Relaxed point defects in Ti2Ge3Si (C2221)

Each is one defect in a periodic cell, named by the atoms that it adds and removes. Nearby atoms may have rearranged, and its site needn't be the most stable one. Unless it was free, the lattice is the bulk crystal's, which may come from another functional.

Cr in place of one Ti atom (CrGe24Si8Ti15), relaxed in PBEsol:
48
Lattice="4.9346 8.4434 0 4.9346 -8.4434 0 -4.9346 0 -8.6752" pbc="T T T"
Ti -1.243 -4.218 -8.671
Ge 3.738 -1.399 -8.666
Cr -3.746 0.002 -8.674
Ti 1.22 0.003 -8.673
Ge 1.264 -5.674 -8.649
Ge -1.192 -1.412 -8.632
Ge 1.267 2.815 -8.647
Si 4.958 -0.691 -6.555
Ge -2.477 0.686 -6.557
Ti 0.01 -6.337 -6.499
Si 2.469 -4.929 -6.504
Ge 0.009 -3.531 -6.503
Ti 2.48 -2.116 -6.512
Si 0.003 -0.695 -6.497
Ge 2.475 0.688 -6.498
Ti 0 2.096 -6.509
Si 2.471 3.524 -6.502
Ge 0.009 4.919 -6.504
Ti 2.47 6.317 -6.502
Ge 3.678 -5.625 -4.36
Ge 1.218 -1.411 -4.354
Ge 6.138 -1.41 -4.373
Ge 3.677 2.812 -4.36
Ti 1.253 -4.218 -4.335
Ge 3.678 -2.812 -4.311
Ti -1.213 0.003 -4.338
Ti 3.722 0.003 -4.334
Ge 1.204 1.416 -4.299
Ge 6.152 1.418 -4.318
Ti 1.255 4.225 -4.336
Ge 3.677 5.637 -4.311
Ti 2.48 -6.322 -2.159
Ge 4.943 -4.913 -2.167
Si 2.469 -3.508 -2.167
Ti 0.01 -2.101 -2.172
Ti 4.935 -2.09 -2.162
Ge 7.409 -0.682 -2.174
Si 4.938 0.701 -2.175
Ti 2.47 2.132 -2.169
Ge 4.944 3.537 -2.168
Si 2.471 4.925 -2.17
Ge 2.458 -0.681 -2.115
Si 0.023 0.697 -2.117
Ge 6.202 -2.809 -0.025
Ge 3.743 1.418 -0.039
Ge 8.673 1.405 -0.005
Ti 3.691 4.224 0
Ge 6.198 5.679 -0.022
